Relaxed structures from a DFT study of the etch step *Zr + *OH + HF(g) → *Zr-F + H2O(g) (HF turning OH into H2O; once the site has reacted with 1 HF) on bare monoclinic ZrO2(001)

They can include metastable forms and reference structures, such as a clean host or a free molecule. Learned potentials proposed many of the starting structures, and made any amorphous part.

A slab (64 O and 32 Zr atoms), relaxed in r2SCAN+rVV10 with the first 24 atoms held:
96
Lattice="10.2553 0 0 0 10.4642 0 0 0 22.5" pbc="T T F"
O 4.068 3.734 6
O 9.196 3.734 6
O 4.068 8.966 6
O 9.196 8.966 6
O 1.314 1.067 6.239
O 6.441 1.067 6.239
O 1.314 6.299 6.239
O 6.441 6.299 6.239
Zr 2.827 5.001 6.897
Zr 7.954 5.001 6.897
Zr 2.827 10.233 6.897
Zr 7.954 10.233 6.897
Zr 0.121 2.426 7.085
Zr 5.249 2.426 7.085
Zr 0.121 7.658 7.085
Zr 5.249 7.658 7.085
O 1.55 3.726 7.686
O 6.678 3.726 7.686
O 1.55 8.959 7.686
O 6.678 8.959 7.686
O 3.697 1.302 7.989
O 8.825 1.302 7.989
O 3.697 6.534 7.989
O 8.825 6.534 7.989
O 3.952 3.99 8.614
O 9.08 3.99 8.614
O 3.952 9.222 8.614
O 9.08 9.222 8.614
O 0.931 1.583 8.968
O 6.059 1.583 8.968
O 0.931 6.815 8.968
O 6.059 6.815 8.968
Zr 2.488 2.841 9.505
Zr 7.616 2.841 9.506
Zr 2.488 8.074 9.506
Zr 7.616 8.073 9.506
Zr 4.811 0.237 9.81
Zr 9.938 0.238 9.81
Zr 4.81 5.47 9.81
Zr 9.938 5.47 9.81
O 1.23 4.185 10.341
O 6.357 4.185 10.341
O 1.229 9.417 10.341
O 6.357 9.417 10.34
O 3.273 1.333 10.732
O 8.401 1.333 10.732
O 3.273 6.565 10.732
O 8.401 6.565 10.732
O 3.613 3.902 11.251
O 8.74 3.902 11.251
O 3.613 9.134 11.251
O 8.74 9.134 11.25
O 0.529 1.05 11.642
O 5.656 1.05 11.642
O 0.528 6.282 11.643
O 5.657 6.283 11.642
Zr 2.076 4.998 12.173
Zr 7.204 4.998 12.173
Zr 2.076 10.23 12.172
Zr 7.204 10.23 12.172
Zr 4.398 2.394 12.477
Zr 9.526 2.394 12.478
Zr 4.398 7.626 12.478
Zr 9.525 7.626 12.478
O 0.827 3.653 13.014
O 5.955 3.653 13.014
O 0.828 8.885 13.014
O 5.955 8.885 13.014
O 2.933 1.246 13.369
O 8.062 1.244 13.369
O 2.934 6.476 13.369
O 8.06 6.478 13.369
O 3.19 3.933 13.994
O 8.317 3.933 13.994
O 3.19 9.166 13.994
O 8.318 9.166 13.994
O 0.205 1.513 14.3
O 5.333 1.513 14.299
O 0.205 6.745 14.299
O 5.332 6.745 14.299
Zr 1.635 2.812 14.898
Zr 6.761 2.815 14.899
Zr 1.633 8.047 14.899
Zr 6.763 8.045 14.898
Zr 4.056 0.237 15.086
Zr 9.181 0.239 15.086
Zr 4.054 5.47 15.086
Zr 9.184 5.469 15.086
O 0.444 4.171 15.741
O 5.57 4.173 15.742
O 0.442 9.405 15.741
O 5.571 9.404 15.741
O 2.815 1.504 15.982
O 7.941 1.506 15.982
O 2.813 6.738 15.982
O 7.942 6.736 15.982

A slab (1 F, 1 H, 64 O and 32 Zr atoms), relaxed in r2SCAN+rVV10 with the first 24 atoms held:
98
Lattice="10.2553 0 0 0 10.4642 0 0 0 22.5" pbc="T T F"
O 4.068 3.734 6
O 9.196 3.734 6
O 4.068 8.966 6
O 9.196 8.966 6
O 1.314 1.067 6.239
O 6.441 1.067 6.239
O 1.314 6.299 6.239
O 6.441 6.299 6.239
Zr 2.827 5.001 6.897
Zr 7.954 5.001 6.897
Zr 2.827 10.233 6.897
Zr 7.954 10.233 6.897
Zr 0.121 2.426 7.085
Zr 5.249 2.426 7.085
Zr 0.121 7.658 7.085
Zr 5.249 7.658 7.085
O 1.55 3.726 7.686
O 6.678 3.726 7.686
O 1.55 8.959 7.686
O 6.678 8.959 7.686
O 3.697 1.302 7.989
O 8.825 1.302 7.989
O 3.697 6.534 7.989
O 8.825 6.534 7.989
O 3.96 3.995 8.581
O 9.081 3.986 8.623
O 3.956 9.213 8.602
O 9.077 9.231 8.618
O 0.931 1.574 8.97
O 6.066 1.576 8.953
O 0.93 6.805 8.984
O 6.056 6.82 8.971
Zr 2.508 2.824 9.478
Zr 7.619 2.832 9.511
Zr 2.494 8.068 9.503
Zr 7.619 8.068 9.507
Zr 4.836 0.215 9.798
Zr 9.922 0.25 9.818
Zr 4.803 5.468 9.804
Zr 9.945 5.453 9.829
O 6.383 4.214 10.319
O 1.215 9.415 10.34
O 1.207 4.128 10.367
O 6.359 9.385 10.368
O 3.295 1.313 10.703
O 8.395 1.323 10.726
O 3.25 6.547 10.741
O 8.396 6.554 10.744
O 3.638 3.892 11.14
O 3.595 9.101 11.221
O 8.769 3.907 11.275
O 8.734 9.126 11.256
O 5.704 1.054 11.585
O 0.538 1.078 11.684
O 0.503 6.247 11.687
O 5.631 6.286 11.661
Zr 2.069 10.197 12.135
Zr 2.098 4.948 12.154
Zr 7.218 5.026 12.154
Zr 7.219 10.255 12.185
Zr 4.455 2.425 12.392
Zr 9.603 2.47 12.543
Zr 4.338 7.592 12.519
Zr 9.51 7.625 12.488
O 6.054 3.6 12.923
O 0.773 8.908 13.011
O 5.796 9.033 13.07
O 0.88 3.702 13.169
O 2.956 1.252 13.302
O 8.137 1.295 13.36
O 2.853 6.41 13.392
O 7.933 6.586 13.383
O 3.39 3.834 13.753
O 3.138 9.119 13.908
O 8.314 4.029 14.036
O 8.244 9.23 13.969
O 5.384 1.503 14.214
O 5.2 6.789 14.339
O 0.089 6.789 14.381
O 0.242 1.631 14.46
Zr 2.04 2.514 14.779
Zr 4.259 0.044 14.945
Zr 6.755 2.844 14.867
Zr 1.554 8.099 14.929
Zr 6.674 8.068 14.851
Zr 9.15 0.292 15.091
Zr 3.88 5.408 15.128
Zr 8.927 5.659 15.164
O 5.551 4.215 15.647
O 0.345 9.445 15.765
O 2.972 1.158 15.917
O 5.618 9.395 15.859
O 7.88 1.519 15.978
O 2.769 6.901 15.972
O 2.34 4.133 16.066
O 7.742 6.885 16.066
F 9.954 4.649 16.505
H 1.631 4.507 16.61

A slab (1 F, 1 H, 64 O and 32 Zr atoms), relaxed in r2SCAN+rVV10 with the first 24 atoms held:
98
Lattice="10.2553 0 0 0 10.4642 0 0 0 25" pbc="T T F"
O 4.068 3.734 6
O 9.196 3.734 6
O 4.068 8.966 6
O 9.196 8.966 6
O 1.314 1.067 6.239
O 6.441 1.067 6.239
O 1.314 6.299 6.239
O 6.441 6.299 6.239
Zr 2.827 5.001 6.896
Zr 7.954 5.001 6.896
Zr 2.827 10.233 6.896
Zr 7.954 10.233 6.896
Zr 0.121 2.426 7.085
Zr 5.249 2.426 7.085
Zr 0.121 7.658 7.085
Zr 5.249 7.658 7.085
O 1.55 3.726 7.686
O 6.678 3.726 7.686
O 1.55 8.959 7.686
O 6.678 8.959 7.686
O 3.697 1.302 7.989
O 8.825 1.302 7.989
O 3.697 6.534 7.989
O 8.825 6.534 7.989
O 3.96 3.995 8.581
O 9.081 3.986 8.623
O 3.956 9.213 8.602
O 9.077 9.23 8.618
O 0.931 1.573 8.97
O 6.066 1.575 8.953
O 0.931 6.804 8.984
O 6.056 6.82 8.971
Zr 2.509 2.823 9.478
Zr 7.619 2.832 9.511
Zr 2.494 8.068 9.503
Zr 7.619 8.067 9.508
Zr 4.836 0.215 9.798
Zr 9.923 0.25 9.818
Zr 4.804 5.468 9.804
Zr 9.945 5.453 9.83
O 6.383 4.214 10.319
O 1.214 9.415 10.34
O 1.208 4.127 10.368
O 6.359 9.384 10.369
O 3.295 1.312 10.703
O 8.395 1.322 10.725
O 3.25 6.546 10.741
O 8.397 6.554 10.744
O 3.639 3.891 11.14
O 3.594 9.101 11.222
O 8.769 3.906 11.276
O 8.733 9.125 11.256
O 5.704 1.054 11.585
O 0.538 1.078 11.684
O 0.504 6.246 11.687
O 5.632 6.286 11.661
Zr 2.069 10.196 12.135
Zr 2.098 4.948 12.154
Zr 7.218 5.025 12.154
Zr 7.22 10.255 12.185
Zr 4.455 2.424 12.392
Zr 9.604 2.47 12.543
Zr 4.338 7.592 12.519
Zr 9.511 7.624 12.488
O 6.054 3.599 12.923
O 0.773 8.908 13.012
O 5.796 9.034 13.071
O 0.879 3.703 13.171
O 2.956 1.252 13.302
O 8.138 1.295 13.36
O 2.854 6.408 13.392
O 7.934 6.585 13.382
O 3.39 3.833 13.754
O 3.138 9.118 13.908
O 8.315 4.028 14.035
O 8.243 9.23 13.969
O 5.384 1.503 14.214
O 5.2 6.789 14.339
O 0.089 6.788 14.381
O 0.242 1.631 14.46
Zr 2.04 2.513 14.78
Zr 4.259 0.043 14.945
Zr 6.755 2.844 14.867
Zr 1.554 8.099 14.93
Zr 6.675 8.068 14.852
Zr 9.15 0.292 15.092
Zr 3.88 5.408 15.128
Zr 8.927 5.658 15.164
O 5.551 4.215 15.647
O 0.344 9.445 15.765
O 2.973 1.158 15.917
O 5.618 9.394 15.86
O 7.879 1.519 15.978
O 2.769 6.902 15.972
O 2.341 4.132 16.066
O 7.743 6.885 16.066
F 9.954 4.647 16.504
H 1.633 4.506 16.611

A slab (2 F, 2 H, 64 O and 32 Zr atoms), relaxed in r2SCAN+rVV10 with the first 24 atoms held:
100
Lattice="10.2553 0 0 0 10.4642 0 0 0 25" pbc="T T F"
O 4.068 3.734 6
O 9.196 3.734 6
O 4.068 8.966 6
O 9.196 8.966 6
O 1.314 1.067 6.239
O 6.441 1.067 6.239
O 1.314 6.299 6.239
O 6.441 6.299 6.239
Zr 2.827 5.001 6.896
Zr 7.954 5.001 6.896
Zr 2.827 10.233 6.896
Zr 7.954 10.233 6.896
Zr 0.121 2.426 7.085
Zr 5.249 2.426 7.085
Zr 0.121 7.658 7.085
Zr 5.249 7.658 7.085
O 1.55 3.726 7.686
O 6.678 3.726 7.686
O 1.55 8.959 7.686
O 6.678 8.959 7.686
O 3.697 1.302 7.989
O 8.825 1.302 7.989
O 3.697 6.534 7.989
O 8.825 6.534 7.989
O 3.953 3.997 8.593
O 9.083 3.985 8.619
O 3.955 9.216 8.607
O 9.075 9.222 8.614
O 0.945 1.564 8.942
O 6.068 1.576 8.95
O 0.934 6.796 8.986
O 6.054 6.822 8.971
Zr 2.5 2.827 9.486
Zr 7.616 2.836 9.511
Zr 2.491 8.072 9.507
Zr 7.613 8.071 9.511
Zr 4.831 0.224 9.8
Zr 9.934 0.249 9.793
Zr 4.796 5.477 9.811
Zr 9.943 5.45 9.831
O 6.375 4.218 10.32
O 1.206 9.401 10.347
O 1.188 4.107 10.397
O 6.358 9.394 10.373
O 3.3 1.326 10.708
O 8.407 1.32 10.714
O 3.256 6.565 10.747
O 8.402 6.559 10.745
O 3.623 3.905 11.165
O 3.589 9.124 11.232
O 8.76 3.908 11.258
O 8.733 9.128 11.261
O 0.573 1.102 11.594
O 5.709 1.077 11.581
O 0.503 6.245 11.696
O 5.645 6.307 11.657
Zr 7.22 5.024 12.145
Zr 2.059 10.212 12.146
Zr 2.075 4.931 12.191
Zr 7.223 10.281 12.181
Zr 4.445 2.43 12.406
Zr 9.628 2.446 12.499
Zr 4.342 7.606 12.513
Zr 9.521 7.636 12.481
O 6.033 3.626 12.924
O 0.78 8.898 13.02
O 5.795 9.07 13.081
O 0.844 3.713 13.227
O 2.968 1.246 13.319
O 8.136 1.329 13.339
O 2.875 6.401 13.391
O 7.943 6.601 13.39
O 3.358 3.814 13.792
O 3.146 9.111 13.913
O 8.311 4.056 14.001
O 8.26 9.256 13.974
O 0.332 1.449 14.234
O 5.407 1.511 14.213
O 5.224 6.816 14.327
O 0.109 6.759 14.409
Zr 6.787 2.849 14.847
Zr 6.679 8.11 14.848
Zr 4.278 0.046 14.926
Zr 2.014 2.481 14.853
Zr 1.583 8.083 14.938
Zr 9.215 0.293 15.079
Zr 3.924 5.409 15.108
Zr 8.885 5.69 15.129
O 5.609 4.245 15.634
O 0.374 9.424 15.78
O 3.016 1.15 15.933
O 7.962 1.568 15.949
O 5.633 9.418 15.873
O 2.815 6.906 15.975
O 2.437 4.158 16.089
O 7.752 6.924 16.065
F 0.517 2.419 16.644
F 9.613 4.456 16.593
H 10.191 3.236 16.683
H 2.021 4.383 16.925

A slab (2 F, 2 H, 64 O and 32 Zr atoms), relaxed in r2SCAN+rVV10 with the first 24 atoms held:
100
Lattice="10.2553 0 0 0 10.4642 0 0 0 25" pbc="T T F"
O 4.068 3.734 6
O 9.196 3.734 6
O 4.068 8.966 6
O 9.196 8.966 6
O 1.314 1.067 6.239
O 6.441 1.067 6.239
O 1.314 6.299 6.239
O 6.441 6.299 6.239
Zr 2.827 5.001 6.896
Zr 7.954 5.001 6.896
Zr 2.827 10.233 6.896
Zr 7.954 10.233 6.896
Zr 0.121 2.426 7.085
Zr 5.249 2.426 7.085
Zr 0.121 7.658 7.085
Zr 5.249 7.658 7.085
O 1.55 3.726 7.686
O 6.678 3.726 7.686
O 1.55 8.959 7.686
O 6.678 8.959 7.686
O 3.697 1.302 7.989
O 8.825 1.302 7.989
O 3.697 6.534 7.989
O 8.825 6.534 7.989
O 3.95 3.997 8.596
O 9.077 3.979 8.627
O 3.953 9.218 8.628
O 9.062 9.21 8.615
O 0.983 1.534 8.866
O 6.079 1.565 8.946
O 0.937 6.797 8.993
O 6.054 6.825 8.974
Zr 2.5 2.814 9.48
Zr 7.593 2.855 9.52
Zr 2.481 8.09 9.53
Zr 7.597 8.078 9.53
Zr 9.949 0.257 9.734
Zr 4.845 0.221 9.821
Zr 4.786 5.487 9.816
Zr 9.943 5.451 9.83
O 6.361 4.234 10.335
O 1.172 4.079 10.41
O 1.181 9.4 10.357
O 6.341 9.372 10.437
O 8.449 1.338 10.702
O 3.353 1.357 10.71
O 8.411 6.573 10.746
O 3.246 6.574 10.763
O 3.626 3.926 11.153
O 8.739 3.931 11.264
O 3.552 9.15 11.277
O 8.726 9.15 11.296
O 0.668 1.2 11.395
O 5.768 1.111 11.572
O 0.499 6.21 11.698
O 5.647 6.347 11.662
Zr 2.084 4.921 12.186
Zr 7.219 5.067 12.175
Zr 1.989 10.26 12.179
Zr 7.248 10.303 12.235
Zr 4.479 2.45 12.392
Zr 9.643 2.403 12.374
Zr 4.315 7.613 12.538
Zr 9.535 7.629 12.482
O 6.041 3.662 12.942
O 0.813 8.858 13.004
O 5.734 9.175 13.193
O 3.059 1.223 13.335
O 8.184 1.386 13.319
O 0.833 3.65 13.252
O 2.868 6.388 13.391
O 7.936 6.658 13.397
O 3.352 3.803 13.738
O 0.485 1.146 13.851
O 3.156 9.068 13.941
O 8.271 9.319 14.038
O 8.302 4.114 14.056
O 5.472 1.494 14.19
O 5.225 6.804 14.34
O 0.119 6.768 14.364
Zr 1.914 2.442 14.697
Zr 4.495 10.353 14.793
Zr 6.81 2.861 14.858
Zr 1.603 8.045 14.945
Zr 6.771 8.028 14.862
Zr 9.366 0.376 15.109
Zr 3.907 5.35 15.123
Zr 8.99 5.649 15.207
O 5.552 4.195 15.667
O 0.425 9.404 15.795
O 3.104 1.007 15.924
O 7.973 1.574 15.911
O 5.689 9.339 15.916
O 2.368 4.03 16.019
O 2.799 6.831 15.986
O 7.781 6.865 16.102
F 0.514 1.942 16.152
H 1.69 4.337 16.639
F 10.023 4.78 16.61
H 2.824 0.938 16.842

A slab (2 F, 63 O and 32 Zr atoms), relaxed in r2SCAN+rVV10 with the first 24 atoms held:
97
Lattice="10.2553 0 0 0 10.4642 0 0 0 25" pbc="T T F"
O 4.068 3.734 6
O 9.196 3.734 6
O 4.068 8.966 6
O 9.196 8.966 6
O 1.314 1.067 6.239
O 6.441 1.067 6.239
O 1.314 6.299 6.239
O 6.441 6.299 6.239
Zr 2.827 5.001 6.896
Zr 7.954 5.001 6.896
Zr 2.827 10.233 6.896
Zr 7.954 10.233 6.896
Zr 0.121 2.426 7.085
Zr 5.249 2.426 7.085
Zr 0.121 7.658 7.085
Zr 5.249 7.658 7.085
O 1.55 3.726 7.686
O 6.678 3.726 7.686
O 1.55 8.959 7.686
O 6.678 8.959 7.686
O 3.697 1.302 7.989
O 8.825 1.302 7.989
O 3.697 6.534 7.989
O 8.825 6.534 7.989
O 3.96 3.994 8.581
O 9.088 3.989 8.596
O 3.957 9.217 8.604
O 9.078 9.23 8.62
O 0.926 1.579 8.98
O 6.062 1.572 8.956
O 0.926 6.811 8.988
O 6.057 6.816 8.973
Zr 2.514 2.821 9.484
Zr 7.633 2.822 9.49
Zr 2.494 8.069 9.5
Zr 7.618 8.067 9.508
Zr 4.828 0.221 9.808
Zr 9.932 0.241 9.825
Zr 9.942 5.448 9.821
Zr 4.8 5.465 9.806
O 6.367 4.186 10.316
O 1.223 9.415 10.346
O 1.22 4.144 10.355
O 6.363 9.392 10.364
O 3.284 1.305 10.712
O 8.388 1.303 10.718
O 3.242 6.545 10.74
O 8.385 6.543 10.751
O 3.644 3.889 11.144
O 8.773 3.882 11.188
O 3.596 9.102 11.221
O 8.74 9.103 11.255
O 5.698 1.057 11.608
O 0.527 1.053 11.707
O 0.48 6.233 11.7
O 5.623 6.283 11.662
Zr 2.104 4.96 12.146
Zr 7.227 4.997 12.111
Zr 2.072 10.194 12.146
Zr 7.232 10.261 12.174
Zr 4.487 2.451 12.428
Zr 9.58 2.487 12.523
Zr 4.34 7.601 12.509
Zr 9.5 7.613 12.504
O 6.036 3.639 12.963
O 0.778 8.859 13.002
O 0.884 3.693 13.133
O 5.795 9.044 13.057
O 2.958 1.273 13.32
O 8.144 1.29 13.347
O 2.833 6.448 13.389
O 7.893 6.571 13.406
O 3.362 3.879 13.748
O 8.335 4.036 13.818
O 3.13 9.158 13.919
O 8.241 9.215 13.945
O 5.393 1.577 14.286
O 5.186 6.811 14.342
O 0.216 1.675 14.478
O 0.073 6.712 14.456
Zr 2.019 2.537 14.744
Zr 6.844 2.915 14.94
Zr 1.565 8.057 14.92
Zr 6.62 8.147 14.856
Zr 4.225 0.127 14.967
Zr 9.163 0.268 15.069
Zr 3.895 5.435 15.115
Zr 8.761 5.678 15.109
O 5.503 4.237 15.638
O 0.375 9.424 15.737
O 2.943 1.249 15.942
O 5.546 9.43 15.873
O 7.832 1.381 15.954
F 2.212 4.159 15.998
O 2.785 6.886 15.988
O 7.725 6.99 16.052
F 8.313 4.105 16.327

A slab (2 F, 63 O and 32 Zr atoms), relaxed in r2SCAN+rVV10 with the first 24 atoms held:
97
Lattice="10.2553 0 0 0 10.4642 0 0 0 25" pbc="T T F"
O 4.068 3.734 6
O 9.196 3.734 6
O 4.068 8.966 6
O 9.196 8.966 6
O 1.314 1.067 6.239
O 6.441 1.067 6.239
O 1.314 6.299 6.239
O 6.441 6.299 6.239
Zr 2.827 5.001 6.896
Zr 7.954 5.001 6.896
Zr 2.827 10.233 6.896
Zr 7.954 10.233 6.896
Zr 0.121 2.426 7.085
Zr 5.249 2.426 7.085
Zr 0.121 7.658 7.085
Zr 5.249 7.658 7.085
O 1.55 3.726 7.686
O 6.678 3.726 7.686
O 1.55 8.959 7.686
O 6.678 8.959 7.686
O 3.697 1.302 7.989
O 8.825 1.302 7.989
O 3.697 6.534 7.989
O 8.825 6.534 7.989
O 3.957 3.989 8.608
O 9.084 3.993 8.594
O 3.955 9.225 8.609
O 9.078 9.222 8.615
O 0.927 1.587 8.978
O 6.058 1.578 8.964
O 0.923 6.824 8.979
O 6.059 6.811 8.971
Zr 2.5 2.835 9.506
Zr 7.625 2.831 9.488
Zr 2.492 8.073 9.5
Zr 7.615 8.072 9.51
Zr 4.807 0.24 9.813
Zr 9.943 0.231 9.815
Zr 4.808 5.466 9.813
Zr 9.935 5.463 9.809
O 1.247 4.201 10.321
O 6.349 4.165 10.342
O 1.235 9.416 10.344
O 6.355 9.416 10.344
O 3.269 1.323 10.737
O 8.394 1.318 10.722
O 3.265 6.564 10.73
O 8.385 6.55 10.748
O 3.632 3.903 11.237
O 8.756 3.888 11.184
O 3.607 9.133 11.237
O 8.74 9.109 11.249
O 5.668 1.072 11.642
O 5.65 6.288 11.649
O 0.514 1.023 11.664
O 0.495 6.253 11.674
Zr 7.223 4.984 12.136
Zr 2.079 4.99 12.161
Zr 2.073 10.219 12.167
Zr 7.221 10.246 12.161
Zr 4.459 2.435 12.495
Zr 9.519 2.419 12.468
Zr 4.382 7.629 12.471
Zr 9.507 7.611 12.508
O 0.874 3.603 12.976
O 5.968 3.697 13.049
O 0.815 8.856 13.002
O 5.885 8.972 13.027
O 8.083 1.249 13.351
O 2.91 1.306 13.373
O 2.896 6.496 13.361
O 7.988 6.485 13.405
O 8.351 3.957 13.833
O 3.212 3.942 13.943
O 8.29 9.166 13.946
O 3.165 9.198 13.971
O 0.196 1.542 14.332
O 5.355 1.577 14.338
O 5.283 6.805 14.303
O 0.139 6.719 14.383
Zr 1.802 2.638 14.77
Zr 1.608 8.023 14.897
Zr 6.689 8.132 14.879
Zr 6.842 2.907 14.991
Zr 4.126 0.222 15.062
Zr 9.172 0.212 15.064
Zr 4.032 5.487 15.078
Zr 8.938 5.541 15.112
F 0.644 4.15 15.655
O 5.452 4.182 15.723
O 0.428 9.39 15.732
O 5.522 9.433 15.811
O 7.862 1.349 15.954
O 2.85 1.452 15.987
O 2.775 6.734 15.993
O 7.855 6.915 15.981
F 8.13 4.089 16.35

A slab (2 F, 63 O and 32 Zr atoms), relaxed in r2SCAN+rVV10 with the first 24 atoms held:
97
Lattice="10.2553 0 0 0 10.4642 0 0 0 25" pbc="T T F"
O 4.068 3.734 6
O 9.196 3.734 6
O 4.068 8.966 6
O 9.196 8.966 6
O 1.314 1.067 6.239
O 6.441 1.067 6.239
O 1.314 6.299 6.239
O 6.441 6.299 6.239
Zr 2.827 5.001 6.896
Zr 7.954 5.001 6.896
Zr 2.827 10.234 6.896
Zr 7.954 10.234 6.896
Zr 0.121 2.426 7.085
Zr 5.249 2.426 7.085
Zr 0.121 7.658 7.085
Zr 5.249 7.658 7.085
O 1.55 3.726 7.686
O 6.678 3.726 7.686
O 1.55 8.958 7.686
O 6.678 8.958 7.686
O 3.697 1.302 7.989
O 8.824 1.302 7.989
O 3.697 6.534 7.989
O 8.824 6.534 7.989
O 3.959 3.993 8.581
O 9.084 3.985 8.617
O 3.955 9.214 8.604
O 9.078 9.23 8.618
O 0.93 1.574 8.971
O 6.064 1.575 8.956
O 0.931 6.804 8.983
O 6.057 6.819 8.97
Zr 2.507 2.824 9.48
Zr 7.623 2.829 9.508
Zr 2.492 8.069 9.504
Zr 7.62 8.066 9.506
Zr 4.835 0.214 9.801
Zr 9.922 0.249 9.82
Zr 4.805 5.467 9.803
Zr 9.945 5.45 9.827
O 6.383 4.21 10.316
O 1.216 9.418 10.344
O 1.207 4.125 10.373
O 6.361 9.386 10.366
O 3.291 1.312 10.71
O 8.389 1.315 10.723
O 3.253 6.548 10.738
O 8.398 6.551 10.741
O 3.636 3.891 11.141
O 3.595 9.105 11.226
O 8.771 3.9 11.26
O 8.737 9.123 11.255
O 5.695 1.047 11.594
O 0.535 1.08 11.686
O 0.506 6.248 11.683
O 5.634 6.283 11.657
Zr 7.22 5.016 12.149
Zr 2.067 10.202 12.14
Zr 2.099 4.955 12.155
Zr 7.224 10.254 12.183
Zr 4.447 2.423 12.395
Zr 9.604 2.478 12.548
Zr 4.35 7.597 12.51
Zr 9.514 7.622 12.487
O 6.034 3.6 12.918
O 0.785 8.9 13.011
O 5.816 9.018 13.065
O 0.872 3.72 13.187
O 2.932 1.272 13.321
O 8.141 1.294 13.358
O 2.866 6.421 13.385
O 7.94 6.58 13.376
O 3.37 3.853 13.754
O 3.15 9.131 13.917
O 8.299 4.023 13.976
O 8.258 9.226 13.97
O 5.378 1.5 14.218
O 5.222 6.774 14.332
O 0.104 6.775 14.378
O 0.25 1.627 14.455
Zr 2.039 2.526 14.793
Zr 6.768 2.834 14.856
Zr 1.568 8.083 14.924
Zr 6.696 8.06 14.853
Zr 4.257 0.05 14.967
Zr 9.165 0.287 15.091
Zr 3.916 5.418 15.118
Zr 8.942 5.63 15.144
O 5.57 4.21 15.641
O 0.367 9.436 15.756
O 2.974 1.188 15.932
O 5.62 9.384 15.853
O 7.877 1.5 15.967
O 2.795 6.878 15.96
F 2.451 4.076 16.094
O 7.766 6.87 16.056
F 9.856 4.407 16.351

A slab (2 F, 63 O and 32 Zr atoms), relaxed in r2SCAN+rVV10 with the first 24 atoms held:
97
Lattice="10.2553 0 0 0 10.4642 0 0 0 25" pbc="T T F"
O 4.07 3.73 6
O 9.2 3.73 6
O 4.07 8.97 6
O 9.2 8.97 6
O 1.31 1.07 6.24
O 6.44 1.07 6.24
O 1.31 6.3 6.24
O 6.44 6.3 6.24
Zr 2.83 5 6.9
Zr 7.95 5 6.9
Zr 2.83 10.23 6.9
Zr 7.95 10.23 6.9
Zr 0.12 2.43 7.08
Zr 5.25 2.43 7.08
Zr 0.12 7.66 7.08
Zr 5.25 7.66 7.08
O 1.55 3.73 7.69
O 6.68 3.73 7.69
O 1.55 8.96 7.69
O 6.68 8.96 7.69
O 3.7 1.3 7.99
O 8.82 1.3 7.99
O 3.7 6.53 7.99
O 8.82 6.53 7.99
O 3.96 3.992 8.581
O 9.085 3.983 8.618
O 3.956 9.211 8.604
O 9.078 9.227 8.619
O 0.93 1.573 8.97
O 6.066 1.576 8.954
O 0.93 6.804 8.981
O 6.058 6.819 8.967
Zr 2.507 2.822 9.48
Zr 7.625 2.827 9.51
Zr 2.491 8.068 9.506
Zr 7.621 8.063 9.51
Zr 4.837 0.215 9.799
Zr 9.924 0.249 9.818
Zr 9.947 5.449 9.826
Zr 4.808 5.466 9.802
O 6.384 4.209 10.317
O 1.216 9.415 10.346
O 1.207 4.123 10.374
O 6.361 9.384 10.368
O 3.293 1.31 10.709
O 8.391 1.314 10.724
O 3.254 6.547 10.737
O 8.4 6.549 10.741
O 3.637 3.89 11.141
O 3.595 9.103 11.226
O 8.772 3.899 11.261
O 8.736 9.12 11.257
O 5.698 1.048 11.592
O 0.537 1.079 11.685
O 0.509 6.248 11.682
O 5.637 6.285 11.656
Zr 2.068 10.2 12.141
Zr 2.1 4.952 12.156
Zr 7.222 5.015 12.15
Zr 7.224 10.253 12.184
Zr 4.449 2.423 12.394
Zr 9.607 2.476 12.547
Zr 4.351 7.596 12.51
Zr 9.515 7.621 12.488
O 6.035 3.6 12.919
O 0.785 8.9 13.013
O 5.814 9.02 13.069
O 0.872 3.719 13.187
O 2.935 1.271 13.319
O 8.143 1.292 13.358
O 2.869 6.419 13.385
O 7.942 6.58 13.376
O 3.371 3.851 13.754
O 3.15 9.128 13.917
O 8.3 4.023 13.977
O 8.258 9.225 13.971
O 5.381 1.498 14.216
O 5.224 6.772 14.332
O 0.106 6.773 14.378
O 0.253 1.625 14.455
Zr 2.043 2.522 14.793
Zr 6.768 2.834 14.857
Zr 1.569 8.083 14.926
Zr 6.698 8.058 14.854
Zr 4.263 0.046 14.965
Zr 9.166 0.286 15.091
Zr 3.916 5.416 15.117
Zr 8.945 5.628 15.145
O 5.57 4.208 15.642
O 0.366 9.434 15.758
O 2.978 1.183 15.929
O 5.622 9.381 15.855
O 7.878 1.5 15.967
O 2.795 6.875 15.96
F 2.452 4.073 16.094
O 7.767 6.867 16.056
F 9.856 4.407 16.355
